Relaxed point defects in Ca2Bi10O17 (P1)

Each is one defect in a periodic cell, named by the atoms that it adds and removes. Nearby atoms may have rearranged, and its site needn't be the most stable one. Unless it was free, the lattice is the bulk crystal's, which may come from another functional.

Mo in place of one Bi atom (Bi29Ca6MoO51, charge +3), loosely relaxed in HSE06:
87
Lattice="9.9387 -5.7323 0.0359 2.6746 6.1172 9.3609 0.6345 -8.1273 9.5864" pbc="T T T"
O 7.094 -4.317 0.731
O 1.748 -1.281 0.904
O 9.754 -5.001 2.266
Bi 7.594 -4.222 2.765
Bi 1.55 -1.062 3.043
Bi 3.677 -4.187 3.066
O 5.831 -3.001 3.271
Bi 5.345 -0.999 3.281
O 3.453 -1.746 3.706
O 3.321 1.712 5.572
O 1.492 -0.618 5.679
Bi 5.493 -6.017 5.951
Bi 8.138 -2.366 6.122
Bi 0.947 -3.533 6.242
O 6.316 -1.304 6.212
O 9.199 -8.013 6.294
O 8.692 -0.184 6.282
O 6.478 -4.046 6.374
Bi 4.735 -2.756 6.613
Mo 2.507 0.533 6.564
Bi 6.872 0.912 6.633
Bi 2.024 4.148 6.555
Bi 7.485 -9.418 6.665
Bi 2.243 -6.798 6.826
Bi 8.896 -5.935 6.816
O 3.859 -5.207 7.067
O 6.938 -6.849 7.215
O 11.265 -4.313 7.539
O 3.674 -0.367 7.538
O 8.574 -2.651 8.126
O 1.364 -3.597 8.242
O 2.553 3.83 8.489
O 5.058 -2.801 8.616
O 6.635 0.647 8.626
O 7.694 -9.406 8.667
O 2.051 -6.958 8.819
O 9.155 -6.073 8.79
Ca 6.142 -10.915 9.459
Ca 3.516 -4.293 9.488
Bi 7.224 -3.729 9.474
Ca 12.289 0.202 9.522
Bi 4.659 2.861 9.494
Ca 10.916 -3.254 9.634
Ca 4.883 -0.716 9.595
Bi 9.837 -10.403 9.69
Ca 7.473 -7.372 9.727
Bi 8.608 -0.165 9.747
Bi 11.247 -6.833 9.838
Bi 3.995 -7.837 9.915
O 5.238 -5.915 10.241
O 2.611 0.803 10.187
O 9.646 -8.412 10.449
O 6.976 -1.784 10.361
O 9.034 -3.902 10.609
O 10.5 -1.125 10.619
O 6.511 2.686 10.552
O 1.739 -4.852 10.685
O 3.104 -2.129 10.653
O 5.835 -8.87 10.795
O 5.128 0.103 11.763
O 8.002 0.245 11.792
O 3.306 -7.346 11.93
O 7.784 -6.524 11.881
O 10.634 -6.38 11.868
O 4.154 2.696 11.966
O 9.302 -10.53 12.075
O 6.736 -3.929 12.181
Bi 2.991 0.925 12.223
Bi 5.588 -5.73 12.318
O 3.811 -4.46 12.329
O 11.181 -3.445 12.308
Bi 6.851 -1.546 12.444
Bi 9.501 -8.198 12.542
Bi 1.722 -5.741 12.515
Bi 8.942 -4.72 12.465
Bi 3.401 -2.482 12.691
Bi 10.679 -1.485 12.672
O 8.793 -2.182 13.235
O 11.449 -8.766 13.428
Bi 10.84 -6.697 15.465
Bi 6.486 -3.769 15.622
O 4.512 -3.062 15.611
O 11.955 -4.567 15.796
O 6.821 -1.722 15.968
O 9.281 -5.673 16.51
O 12.099 -7.687 16.816
O 6.692 -4.299 17.599

Mo in place of one Bi atom (Bi29Ca6MoO51, charge +2, atomic moments summing to 0.7 μB), loosely relaxed in HSE06:
87
Lattice="9.9387 -5.7323 0.0359 2.6746 6.1172 9.3609 0.6345 -8.1273 9.5864" pbc="T T T"
O 7.114 -4.343 0.762
O 1.778 -1.208 0.796
O 9.925 -5.317 2.477
Bi 7.476 -4.255 2.817
Bi 3.62 -4.384 2.943
Bi 1.657 -0.83 2.914
Bi 5.146 -1.053 3.155
O 5.785 -3.043 3.293
O 2.89 0.3 4.799
Bi 5.628 -6.136 6.011
O 9.098 -8.062 6.13
Bi 8.212 -2.408 6.122
Bi 1.034 -3.266 6.215
O 6.377 -1.371 6.23
O 8.73 -0.243 6.246
O 6.54 -4.079 6.341
O 3.724 2.285 6.429
Bi 4.814 -2.834 6.532
Mo 2.826 0.728 6.472
Bi 7.476 -9.409 6.623
O 1.385 -1.107 6.586
Bi 6.926 0.847 6.603
Bi 2.025 4.149 6.599
Bi 2.27 -6.744 6.732
Bi 9.375 -5.94 6.754
O 3.94 -5.253 7.043
O 11.19 -4.288 7.11
O 6.907 -7.016 7.335
O 3.868 -0.29 7.46
O 8.651 -2.693 8.139
O 1.347 -3.634 8.232
O 5.07 -2.863 8.546
O 7.763 -9.494 8.636
O 6.706 0.649 8.626
O 2.473 3.838 8.557
O 2.097 -6.947 8.741
O 9.295 -6.04 8.787
Ca 6.127 -10.961 9.396
Ca 3.484 -4.324 9.39
Ca 10.761 -3.337 9.368
Bi 9.834 -10.448 9.514
Bi 7.241 -3.801 9.455
Ca 4.944 -0.788 9.501
Ca 12.281 0.205 9.543
Bi 4.598 2.895 9.473
Ca 7.527 -7.408 9.601
Bi 4.04 -7.83 9.698
Bi 8.624 -0.219 9.696
Bi 11.217 -6.915 9.79
O 2.406 0.794 10.089
O 5.212 -5.838 10.152
O 7.02 -1.824 10.309
O 9.574 -8.524 10.421
O 1.723 -4.915 10.64
O 9.04 -3.925 10.628
O 3.208 -2.187 10.636
O 10.477 -1.225 10.595
O 6.473 2.797 10.58
O 5.897 -8.888 10.687
O 5.101 0.107 11.608
O 3.462 -7.321 11.711
O 7.928 0.255 11.738
O 7.748 -6.54 11.764
O 4.009 2.704 11.806
O 10.566 -6.471 11.863
O 6.695 -3.949 12.062
Bi 2.9 0.933 12.118
O 9.361 -10.688 12.198
Bi 5.547 -5.781 12.22
Bi 8.946 -4.815 12.446
Bi 6.853 -1.696 12.409
Bi 9.382 -8.268 12.497
O 11.084 -3.574 12.517
Bi 1.66 -5.552 12.556
O 3.795 -4.471 12.552
Bi 10.699 -1.556 12.64
Bi 3.327 -2.466 12.679
O 11.367 -8.959 13.2
O 8.767 -2.187 13.19
Bi 10.923 -6.615 15.521
Bi 6.323 -3.863 15.621
O 4.44 -2.952 15.659
O 11.927 -4.596 15.835
O 6.764 -1.772 15.768
O 9.271 -5.753 16.526
O 12.052 -7.66 16.926
O 6.693 -4.214 17.611

Mo in place of one Bi atom (Bi29Ca6MoO51, charge +1), loosely relaxed in HSE06:
87
Lattice="9.9387 -5.7323 0.0359 2.6746 6.1172 9.3609 0.6345 -8.1273 9.5864" pbc="T T T"
O 7.035 -4.318 0.739
O 1.796 -1.256 0.851
O 9.645 -4.977 2.246
Bi 7.535 -4.209 2.772
Bi 3.679 -4.394 2.942
Bi 1.902 -1.121 3.017
Bi 4.983 -1.061 3.175
O 5.681 -3.026 3.274
O 2.899 0.313 4.831
Bi 5.612 -6.144 6.004
O 9.083 -8.052 6.146
Bi 8.199 -2.432 6.103
Bi 0.999 -3.301 6.246
O 6.373 -1.395 6.244
O 8.717 -0.257 6.212
O 6.531 -4.095 6.356
Bi 4.807 -2.849 6.546
Mo 2.85 0.725 6.496
O 3.762 2.26 6.464
Bi 7.458 -9.385 6.645
O 1.397 -1.126 6.593
Bi 6.909 0.823 6.587
Bi 1.991 4.16 6.586
Bi 2.247 -6.732 6.722
Bi 9.409 -5.933 6.743
O 3.922 -5.258 7.048
O 11.218 -4.304 7.144
O 6.862 -7.041 7.341
O 3.878 -0.318 7.467
O 8.669 -2.722 8.113
O 1.347 -3.639 8.255
O 2.487 3.837 8.532
O 5.069 -2.877 8.557
O 6.683 0.598 8.596
O 7.753 -9.476 8.658
O 2.03 -6.923 8.727
O 9.268 -6.035 8.768
Ca 6.118 -10.929 9.399
Ca 3.484 -4.316 9.409
Bi 7.269 -3.808 9.448
Ca 10.804 -3.322 9.392
Bi 4.611 2.866 9.441
Ca 4.951 -0.804 9.526
Ca 12.308 0.195 9.539
Bi 9.844 -10.442 9.605
Ca 7.517 -7.4 9.613
Bi 3.992 -7.814 9.735
Bi 8.635 -0.19 9.685
Bi 11.233 -6.906 9.776
O 2.492 0.819 10.082
O 5.202 -5.85 10.172
O 7.03 -1.842 10.306
O 9.623 -8.467 10.427
O 6.487 2.675 10.509
O 9.067 -3.908 10.619
O 3.178 -2.185 10.634
O 10.496 -1.202 10.577
O 5.785 -8.857 10.684
O 1.742 -4.852 10.685
O 5.127 0.059 11.645
O 3.306 -7.294 11.731
O 7.763 -6.498 11.74
O 7.951 0.22 11.725
O 10.607 -6.412 11.83
O 4.109 2.67 11.836
O 9.264 -10.538 12.129
O 6.741 -3.952 12.088
Bi 2.935 0.91 12.12
Bi 5.592 -5.77 12.23
Bi 8.996 -4.82 12.429
Bi 6.89 -1.692 12.414
Bi 9.433 -8.286 12.532
Bi 1.694 -5.797 12.485
O 3.833 -4.488 12.547
O 11.156 -3.523 12.454
Bi 10.761 -1.512 12.624
Bi 3.348 -2.498 12.689
O 8.833 -2.149 13.206
O 11.38 -8.856 13.315
Bi 10.89 -6.615 15.511
Bi 6.292 -3.861 15.616
O 4.41 -2.953 15.646
O 11.911 -4.581 15.83
O 6.737 -1.775 15.767
O 9.238 -5.765 16.533
O 12.009 -7.68 16.915
O 6.674 -4.203 17.605

Mo in place of one Bi atom (Bi29Ca6MoO51, atomic moments summing to 0.7 μB), loosely relaxed in HSE06:
87
Lattice="9.9387 -5.7323 0.0359 2.6746 6.1172 9.3609 0.6345 -8.1273 9.5864" pbc="T T T"
O 7.094 -4.302 0.754
O 1.777 -1.259 0.855
O 9.654 -5.017 2.31
Bi 7.523 -4.249 2.808
Bi 3.655 -4.384 2.938
Bi 1.921 -1.086 3.016
O 5.676 -3.057 3.249
Bi 4.997 -1.079 3.176
O 3.016 0.249 4.849
Bi 5.486 -6.135 6.033
O 9.08 -8.017 6.138
Bi 8.235 -2.441 6.138
Bi 0.976 -3.311 6.212
O 8.808 -0.255 6.225
O 6.425 -1.4 6.286
O 6.595 -4.099 6.432
Mo 2.799 0.649 6.516
O 3.616 2.233 6.525
Bi 2.103 4.119 6.523
O 9.415 -10.746 6.603
Bi 7.329 -9.272 6.613
Bi 4.818 -2.928 6.632
O 1.398 -1.067 6.558
Bi 6.971 0.782 6.572
Bi 9.414 -5.876 6.688
O 3.964 -5.092 7.088
O 11.135 -4.305 7.11
O 6.68 -7.207 7.337
O 3.84 -0.309 7.548
O 1.31 -3.509 8.248
O 8.691 -2.68 8.172
O 2.466 3.893 8.515
O 7.713 -9.456 8.624
O 5.114 -2.88 8.649
O 6.734 0.572 8.592
O 2.013 -7.019 8.721
O 9.138 -6.012 8.7
Ca 10.777 -3.274 9.34
Ca 6.119 -10.943 9.411
Bi 9.785 -10.401 9.388
Bi 4.59 2.891 9.402
Ca 3.511 -4.328 9.521
Bi 7.307 -3.82 9.466
Ca 4.995 -0.794 9.525
Ca 7.452 -7.396 9.63
Ca 12.292 0.213 9.569
Bi 3.999 -7.852 9.702
Bi 8.637 -0.21 9.701
Bi 11.16 -6.861 9.789
O 5.303 -5.926 10.141
O 2.393 0.87 10.097
O 7.084 -1.836 10.329
O 9.555 -8.512 10.44
O 6.456 2.642 10.488
O 1.619 -4.917 10.585
O 9.12 -3.954 10.646
O 3.099 -2.065 10.58
O 10.508 -1.235 10.616
O 5.793 -8.901 10.682
O 3.337 -7.306 11.702
O 5.112 0.047 11.651
O 7.939 0.239 11.726
O 7.736 -6.509 11.781
O 4.071 2.674 11.842
O 10.572 -6.428 11.856
O 3.853 -4.399 12.081
O 6.775 -3.945 12.093
Bi 2.913 0.918 12.115
Bi 5.582 -5.755 12.224
O 9.313 -10.598 12.427
Bi 1.62 -5.751 12.433
Bi 6.906 -1.687 12.434
Bi 9.441 -8.327 12.546
Bi 8.986 -4.844 12.465
O 11.152 -3.549 12.631
Bi 3.369 -2.479 12.603
Bi 10.784 -1.524 12.668
O 11.428 -8.88 13.233
O 8.84 -2.118 13.251
Bi 10.937 -6.519 15.497
Bi 6.654 -3.818 15.607
O 4.515 -3.005 15.577
O 6.636 -1.644 15.698
Bi 4.648 -0.829 16.059
O 9.281 -5.776 16.571
O 12.225 -7.577 16.768
O 6.68 -4.189 17.657

Mo in place of one Bi atom (Bi29Ca6MoO51, charge -1), loosely relaxed in HSE06:
87
Lattice="9.9387 -5.7323 0.0359 2.6746 6.1172 9.3609 0.6345 -8.1273 9.5864" pbc="T T T"
O 7.078 -4.27 0.772
O 1.767 -1.29 0.879
O 9.617 -5.028 2.331
Bi 7.502 -4.246 2.824
Bi 3.64 -4.381 2.966
Bi 1.89 -1.111 3.035
Bi 4.973 -1.06 3.19
O 5.666 -3.03 3.27
O 2.854 0.332 4.845
O 9.223 -8.063 5.974
Bi 5.478 -6.098 5.991
Bi 8.281 -2.431 6.164
O 6.475 -1.363 6.247
O 8.808 -0.163 6.165
Bi 1.068 -3.36 6.264
O 6.638 -4.042 6.412
Bi 6.926 0.788 6.541
Bi 7.171 -9.329 6.556
Bi 4.835 -2.895 6.63
Mo 2.756 0.657 6.552
O 3.602 2.247 6.561
Bi 2.107 4.081 6.559
Bi 9.39 -6.002 6.665
O 1.448 -1.05 6.709
O 9.802 -10.923 6.832
O 4.052 -5.002 7.117
O 6.86 -7.139 7.153
O 11.126 -4.289 7.188
O 3.91 -0.303 7.476
O 8.692 -2.58 8.209
O 1.331 -3.417 8.341
O 7.693 -9.461 8.578
O 6.693 0.604 8.563
O 2.5 3.875 8.559
O 1.984 -7.055 8.717
O 9.143 -6.17 8.684
O 5.095 -2.814 8.653
Bi 9.771 -10.428 9.307
Ca 6.103 -10.92 9.42
Ca 10.828 -3.284 9.42
Bi 4.603 2.883 9.355
Ca 3.49 -4.291 9.542
Bi 7.256 -3.779 9.455
Ca 4.911 -0.736 9.529
Ca 7.438 -7.426 9.606
Ca 12.261 0.204 9.583
Bi 3.946 -7.86 9.704
Bi 11.119 -6.942 9.743
Bi 8.622 -0.196 9.69
O 5.261 -5.928 10.118
O 2.542 0.837 10.055
O 7.079 -1.796 10.314
O 9.554 -8.524 10.446
O 6.452 2.626 10.51
O 1.599 -4.968 10.572
O 9.091 -4.017 10.561
O 3.101 -2.093 10.61
O 10.466 -1.189 10.618
O 5.779 -8.899 10.699
O 3.31 -7.324 11.702
O 7.713 -6.506 11.744
O 5.122 0.018 11.692
O 7.939 0.227 11.74
O 10.556 -6.409 11.847
O 6.71 -3.919 11.905
O 4.119 2.641 11.96
O 3.813 -4.42 12.114
Bi 2.92 0.891 12.094
Bi 5.579 -5.739 12.193
O 11.138 -3.532 12.332
Bi 1.608 -5.769 12.433
Bi 9.01 -4.879 12.394
Bi 6.884 -1.686 12.413
O 9.307 -10.601 12.51
Bi 9.429 -8.352 12.554
Bi 3.368 -2.493 12.634
Bi 10.763 -1.541 12.671
O 11.411 -8.864 13.253
O 8.823 -2.158 13.256
Bi 10.95 -6.521 15.564
Bi 6.871 -3.738 15.646
O 4.449 -2.981 15.576
O 6.647 -1.584 15.754
Bi 4.57 -0.87 16.043
O 9.286 -5.708 16.566
O 12.116 -7.64 16.881
O 6.676 -4.175 17.695

V in place of one Bi atom (Bi29Ca6O51V, charge +2), loosely relaxed in r2SCAN+rVV10:
87
Lattice="9.9387 -5.7323 0.0359 2.6746 6.1172 9.3609 0.6345 -8.1273 9.5864" pbc="T T T"
O 7.126 -4.306 0.695
O 1.749 -1.29 0.926
O 9.764 -5.045 2.265
Bi 7.589 -4.261 2.746
Bi 3.705 -4.161 3.106
Bi 1.546 -1.051 3.1
O 5.861 -2.989 3.296
Bi 5.368 -0.972 3.27
O 3.481 -1.751 3.744
O 1.449 -0.458 5.637
O 3.297 1.873 5.859
Bi 5.523 -5.953 5.987
Bi 8.03 -2.347 6.059
O 6.213 -1.227 6.129
O 9.255 -7.972 6.21
Bi 1.005 -3.517 6.23
O 8.614 -0.156 6.212
O 6.39 -3.949 6.392
Bi 2.068 3.923 6.542
Bi 7.527 -9.364 6.635
Bi 4.595 -2.598 6.619
V 2.473 0.561 6.634
Bi 6.823 0.988 6.621
Bi 9.116 -5.868 6.783
O 3.822 -5.213 7.103
O 7.011 -6.807 7.212
O 3.578 -0.46 7.518
O 11.194 -4.402 7.606
O 8.492 -2.576 8.079
O 1.396 -3.559 8.265
O 2.61 3.748 8.512
O 5.032 -2.751 8.618
O 6.59 0.673 8.624
O 7.744 -9.403 8.654
O 2.007 -6.941 8.831
O 9.268 -6.188 8.764
Ca 6.157 -10.906 9.433
Ca 3.504 -4.302 9.445
Bi 7.149 -3.701 9.403
Ca 12.276 0.152 9.49
Bi 4.673 2.838 9.488
Ca 4.818 -0.676 9.6
Bi 9.855 -10.444 9.69
Ca 7.487 -7.354 9.667
Ca 10.965 -3.316 9.671
Bi 8.596 -0.186 9.682
Bi 11.286 -6.896 9.778
Bi 3.967 -7.849 9.917
O 5.193 -5.874 10.246
O 2.717 0.76 10.185
O 6.956 -1.761 10.339
O 9.655 -8.43 10.427
O 8.998 -3.917 10.533
O 10.491 -1.137 10.57
O 6.553 2.701 10.581
O 1.774 -4.857 10.723
O 3.161 -2.2 10.693
O 5.85 -8.863 10.757
O 7.777 -6.534 11.838
O 10.648 -6.377 11.836
O 5.148 0.085 11.802
O 8.046 0.242 11.772
O 3.329 -7.346 11.979
O 4.171 2.682 12.038
O 9.314 -10.554 12.056
O 6.699 -3.912 12.162
O 11.188 -3.465 12.188
Bi 5.577 -5.743 12.332
Bi 3.006 0.885 12.251
Bi 8.952 -4.708 12.415
Bi 6.849 -1.533 12.444
Bi 9.485 -8.184 12.523
O 3.777 -4.513 12.535
Bi 1.705 -5.742 12.567
Bi 10.698 -1.496 12.636
Bi 3.407 -2.494 12.755
O 8.817 -2.228 13.208
O 11.42 -8.762 13.481
Bi 10.853 -6.764 15.497
Bi 6.485 -3.782 15.608
O 4.496 -3.101 15.619
O 12.014 -4.54 15.783
O 6.821 -1.731 15.984
Bi 4.895 -0.702 16.176
O 9.267 -5.665 16.523
O 12.057 -7.796 16.852
O 6.714 -4.291 17.611

V in place of one Bi atom (Bi29Ca6O51V), loosely relaxed in r2SCAN+rVV10:
87
Lattice="9.9387 -5.7323 0.0359 2.6746 6.1172 9.3609 0.6345 -8.1273 9.5864" pbc="T T T"
O 7.151 -4.292 0.708
O 1.733 -1.243 0.921
O 9.771 -5.076 2.373
Bi 7.55 -4.337 2.781
Bi 3.637 -4.225 3.036
Bi 1.609 -0.918 3.123
O 5.809 -3.106 3.256
Bi 5.391 -1.071 3.27
O 3.495 -1.828 3.723
O 2.184 0.382 5.051
Bi 5.552 -5.963 5.987
Bi 8.207 -2.396 6.09
O 6.314 -1.412 6.065
O 9.365 -8.081 6.247
Bi 1.363 -3.331 6.154
O 8.641 -0.224 6.276
O 3.69 2.336 6.364
Bi 7.623 -9.388 6.59
O 7.063 -4.387 6.615
Bi 4.426 -2.51 6.568
V 2.785 0.843 6.557
Bi 6.799 0.847 6.556
Bi 1.998 4.081 6.628
Bi 2.206 -6.695 6.756
Bi 8.922 -5.885 6.792
O 7.007 -7.039 7.118
O 3.894 -5.21 7.154
O 3.836 -0.414 7.264
O 11.322 -4.537 7.527
O 8.654 -2.555 8.178
O 1.412 -3.687 8.257
O 4.98 -2.794 8.54
O 7.65 -9.375 8.635
O 6.552 0.586 8.574
O 2.46 3.824 8.613
O 2.046 -6.976 8.784
O 9.001 -5.898 8.827
Bi 7.176 -3.751 9.275
Ca 6.111 -10.928 9.395
Bi 9.779 -10.434 9.371
Ca 3.473 -4.351 9.536
Ca 4.818 -0.71 9.545
Ca 12.245 0.23 9.549
Bi 4.578 2.877 9.482
Ca 10.788 -3.356 9.596
Ca 7.417 -7.369 9.726
Bi 11.213 -6.871 9.741
Bi 8.554 -0.211 9.666
Bi 3.954 -7.938 9.82
O 2.594 0.718 10.132
O 5.387 -5.897 10.203
O 6.9 -1.813 10.329
O 9.538 -8.502 10.409
O 6.494 2.645 10.51
O 3.063 -2.145 10.57
O 10.447 -1.126 10.602
O 1.578 -4.913 10.66
O 8.842 -3.85 10.682
O 5.844 -8.938 10.771
O 5.059 0.039 11.743
O 7.967 0.252 11.732
O 10.63 -6.429 11.789
O 3.389 -7.364 11.862
O 7.737 -6.537 11.918
O 4.097 2.673 11.892
O 3.846 -4.431 12.078
O 11.12 -3.51 12.137
Bi 2.963 0.886 12.229
Bi 5.535 -5.806 12.317
Bi 6.865 -1.575 12.446
Bi 9.511 -8.23 12.514
Bi 8.883 -4.727 12.521
O 9.31 -10.633 12.57
Bi 1.597 -5.647 12.557
O 6.698 -3.966 12.636
Bi 3.426 -2.482 12.625
Bi 10.762 -1.537 12.637
O 11.479 -8.884 13.304
O 8.844 -2.135 13.259
Bi 10.833 -6.643 15.568
Bi 6.322 -3.82 15.638
O 4.379 -2.969 15.572
O 6.762 -1.705 15.745
O 11.837 -4.802 16.179
O 9.1 -5.748 16.528
O 11.97 -7.742 16.957
O 6.622 -4.078 17.717

V in place of one Bi atom (Bi29Ca6O51V, charge +1, atomic moments summing to 0.7 μB), loosely relaxed in r2SCAN+rVV10:
87
Lattice="9.9387 -5.7323 0.0359 2.6746 6.1172 9.3609 0.6345 -8.1273 9.5864" pbc="T T T"
O 7.168 -4.271 0.722
O 1.746 -1.255 0.922
O 9.784 -5.063 2.365
Bi 7.558 -4.324 2.793
Bi 3.638 -4.224 3.051
Bi 1.605 -0.935 3.117
O 5.814 -3.109 3.324
Bi 5.391 -1.072 3.289
O 3.492 -1.825 3.737
O 2.101 0.344 5.079
Bi 5.553 -5.968 5.969
Bi 1.112 -3.528 6.123
Bi 8.186 -2.397 6.094
O 6.281 -1.424 6.115
O 9.289 -8.046 6.172
O 8.652 -0.21 6.21
O 3.648 2.28 6.374
Bi 7.521 -9.32 6.582
O 7.028 -4.37 6.595
Bi 4.424 -2.481 6.599
V 2.713 0.809 6.576
Bi 6.834 0.875 6.557
Bi 2.012 4.087 6.624
Bi 2.26 -6.775 6.783
Bi 8.899 -5.844 6.8
O 6.995 -7.024 7.133
O 3.91 -5.239 7.141
O 3.709 -0.494 7.31
O 11.257 -4.532 7.534
O 1.401 -3.699 8.2
O 8.654 -2.554 8.168
O 4.985 -2.802 8.546
O 7.67 -9.382 8.621
O 6.549 0.598 8.561
O 2.465 3.835 8.606
O 2.088 -6.997 8.81
O 8.97 -5.873 8.833
Bi 7.194 -3.752 9.295
Ca 6.128 -10.93 9.414
Bi 9.786 -10.417 9.415
Ca 3.493 -4.372 9.53
Bi 4.597 2.871 9.486
Ca 10.789 -3.329 9.599
Ca 4.832 -0.712 9.557
Ca 12.255 0.235 9.55
Ca 7.421 -7.373 9.737
Bi 11.214 -6.845 9.748
Bi 8.556 -0.199 9.685
Bi 3.983 -7.951 9.845
O 2.592 0.727 10.115
O 5.391 -5.915 10.207
O 6.915 -1.802 10.334
O 9.544 -8.499 10.41
O 6.505 2.638 10.527
O 3.054 -2.139 10.555
O 10.444 -1.114 10.591
O 1.587 -4.892 10.651
O 8.854 -3.829 10.692
O 5.876 -8.956 10.792
O 5.062 0.034 11.746
O 7.98 0.263 11.745
O 10.633 -6.418 11.788
O 3.397 -7.37 11.875
O 7.745 -6.527 11.921
O 4.102 2.661 11.921
O 3.851 -4.43 12.056
O 11.13 -3.499 12.141
Bi 2.954 0.874 12.203
Bi 5.545 -5.8 12.321
O 9.326 -10.619 12.535
Bi 9.519 -8.231 12.523
Bi 1.612 -5.653 12.548
Bi 8.896 -4.723 12.525
Bi 6.877 -1.574 12.453
O 6.707 -3.955 12.626
Bi 3.434 -2.482 12.607
Bi 10.769 -1.522 12.63
O 11.489 -8.86 13.32
O 8.859 -2.122 13.279
Bi 10.859 -6.628 15.53
Bi 6.349 -3.862 15.633
O 4.419 -2.989 15.597
O 6.808 -1.756 15.773
O 11.906 -4.633 15.956
O 9.166 -5.741 16.543
O 12.024 -7.682 16.922
O 6.648 -4.129 17.707

V in place of one Bi atom (Bi29Ca6O51V, charge -2, atomic moments summing to 1.6 μB), loosely relaxed in r2SCAN+rVV10:
87
Lattice="9.9387 -5.7323 0.0359 2.6746 6.1172 9.3609 0.6345 -8.1273 9.5864" pbc="T T T"
O 7.357 -4.504 0.747
O 1.689 -1.267 0.99
O 9.766 -5.106 2.49
O 5.867 -2.958 2.616
Bi 7.623 -4.292 2.849
Bi 3.556 -4.139 3.068
Bi 5.44 -0.998 3.165
Bi 1.614 -0.843 3.159
O 3.572 -1.782 3.693
O 6.454 -1.365 5.954
Bi 5.494 -5.974 6.069
Bi 8.368 -2.47 6.094
O 10.989 -2.435 6.147
O 8.917 -8.208 6.209
Bi 0.941 -3.333 6.198
O 8.707 -0.294 6.223
O 6.453 -4.002 6.262
O 1.196 -1.178 6.441
Bi 2.622 0.769 6.421
Bi 4.727 -2.492 6.581
Bi 6.849 0.779 6.615
Bi 9.022 -6.107 6.734
O 3.842 2.888 6.661
Bi 2.163 -6.692 6.767
V 2.323 4.184 6.82
O 3.848 -5.212 7.212
O 4.272 -0.357 7.299
O 6.902 -6.785 7.397
O 8.648 -2.743 8.164
O 1.379 -3.593 8.264
O 5.163 -2.77 8.592
O 6.802 0.56 8.648
O 2.47 3.902 8.621
O 7.662 -9.56 8.737
O 1.846 -6.951 8.78
O 9.23 -6.034 8.774
Bi 4.499 2.941 9.24
Ca 10.776 -3.305 9.308
Ca 3.518 -4.212 9.413
Bi 7.198 -3.803 9.504
Bi 9.927 -10.453 9.594
Ca 7.467 -7.43 9.614
Ca 4.953 -0.672 9.556
Ca 6.153 -11.029 9.731
Bi 11.251 -6.836 9.748
Bi 8.717 -0.32 9.71
Ca 12.166 0.221 9.66
Bi 3.883 -7.828 9.816
O 5.162 -5.827 10.187
O 2.506 0.938 10.178
O 7.015 -1.808 10.347
O 9.64 -8.447 10.4
O 6.283 2.627 10.507
O 9.09 -3.919 10.628
O 3.203 -2.086 10.623
O 5.742 -8.789 10.686
O 1.804 -4.892 10.693
O 10.561 -1.36 10.685
O 8.097 0.194 11.734
O 7.726 -6.589 11.755
O 10.606 -6.361 11.802
O 5.116 0.111 11.764
O 3.397 -7.301 11.876
O 6.704 -3.96 12.033
O 9.368 -10.566 12.243
Bi 5.539 -5.786 12.265
Bi 2.898 0.873 12.263
Bi 9.489 -8.17 12.51
Bi 8.911 -4.73 12.494
Bi 6.831 -1.525 12.46
O 4.058 2.686 12.462
O 3.816 -4.459 12.558
Bi 1.712 -5.485 12.674
Bi 3.502 -2.373 12.724
O 11.071 -3.637 12.762
Bi 10.677 -1.594 12.771
O 11.465 -8.872 13.15
O 8.755 -2.319 13.226
O 4.214 -2.796 15.489
Bi 10.99 -6.912 15.55
Bi 6.105 -3.882 15.578
O 11.92 -4.729 15.942
O 6.621 -1.738 15.883
Bi 10.044 -3.668 16.078
O 9.374 -5.87 16.594
O 11.963 -7.971 17.039
O 6.654 -4.119 17.632

V in place of one Bi atom (Bi29Ca6O51V, charge -1, atomic moments summing to 0.9 μB), loosely relaxed in r2SCAN+rVV10:
87
Lattice="9.9387 -5.7323 0.0359 2.6746 6.1172 9.3609 0.6345 -8.1273 9.5864" pbc="T T T"
O 7.069 -4.252 0.862
O 1.771 -1.271 0.99
O 9.793 -5.05 2.405
Bi 7.531 -4.305 2.919
Bi 3.567 -4.225 3.124
Bi 1.645 -0.777 3.205
Bi 5.385 -1.093 3.349
O 5.795 -3.132 3.503
O 3.467 -1.878 3.717
O 8.812 -8.079 5.891
Bi 0.786 -3.359 6.042
O 11.013 -2.331 5.956
Bi 5.482 -5.941 6.102
Bi 8.577 -2.348 6.157
O 6.562 -1.39 6.171
Bi 2.496 0.558 6.414
O 3.922 2.653 6.364
O 6.65 -4.155 6.636
Bi 4.83 -2.604 6.585
O 8.843 -0.229 6.568
Bi 6.917 0.796 6.604
O 11.001 -6.993 6.673
Bi 8.919 -6.047 6.754
V 2.533 3.78 6.768
Bi 2.165 -6.717 6.931
O 4.1 -0.578 7.247
O 6.872 -6.966 7.318
O 3.855 -5.236 7.283
O 1.137 -3.898 8.038
O 8.789 -2.702 8.227
O 7.674 -9.44 8.529
O 2.441 3.844 8.519
O 5.091 -2.833 8.636
O 6.615 0.719 8.632
O 9.111 -6.006 8.8
O 2.256 -7.086 8.943
Bi 7.193 -3.779 9.269
Ca 6.123 -10.969 9.422
Bi 9.657 -10.52 9.472
Ca 3.529 -4.39 9.541
Ca 4.859 -0.724 9.509
Bi 4.669 2.855 9.542
Ca 10.771 -3.27 9.594
Ca 12.347 0.217 9.604
Ca 7.435 -7.41 9.701
Bi 11.178 -6.909 9.713
Bi 4.064 -8.005 9.844
Bi 8.601 -0.17 9.758
O 2.523 0.73 10.029
O 5.376 -5.953 10.215
O 6.982 -1.823 10.342
O 9.49 -8.481 10.429
O 1.571 -4.912 10.564
O 3.121 -2.119 10.565
O 10.502 -1.103 10.559
O 6.528 2.655 10.603
O 8.907 -3.904 10.658
O 6.057 -9.049 10.858
O 5.073 0.029 11.713
O 10.597 -6.381 11.771
O 8.013 0.247 11.811
O 3.524 -7.392 11.879
O 7.741 -6.513 11.892
O 4.101 2.614 11.953
O 3.857 -4.431 12.053
O 11.17 -3.466 12.081
Bi 2.907 0.837 12.121
Bi 5.559 -5.803 12.326
O 9.3 -10.598 12.526
Bi 9.465 -8.15 12.506
Bi 8.903 -4.7 12.516
O 6.717 -3.949 12.545
Bi 6.9 -1.581 12.46
Bi 11.51 -11.242 12.577
Bi 3.439 -2.478 12.612
Bi 10.811 -1.504 12.634
O 11.447 -8.878 13.054
O 8.896 -2.179 13.221
O 11.638 -4.495 15.395
Bi 6.233 -3.875 15.638
Bi 11.055 -6.649 15.714
O 4.236 -2.946 15.715
O 6.655 -1.721 15.818
Bi 9.851 -3.325 15.886
O 9.28 -5.715 16.51
O 12.272 -6.664 17.375
O 6.679 -4.151 17.723
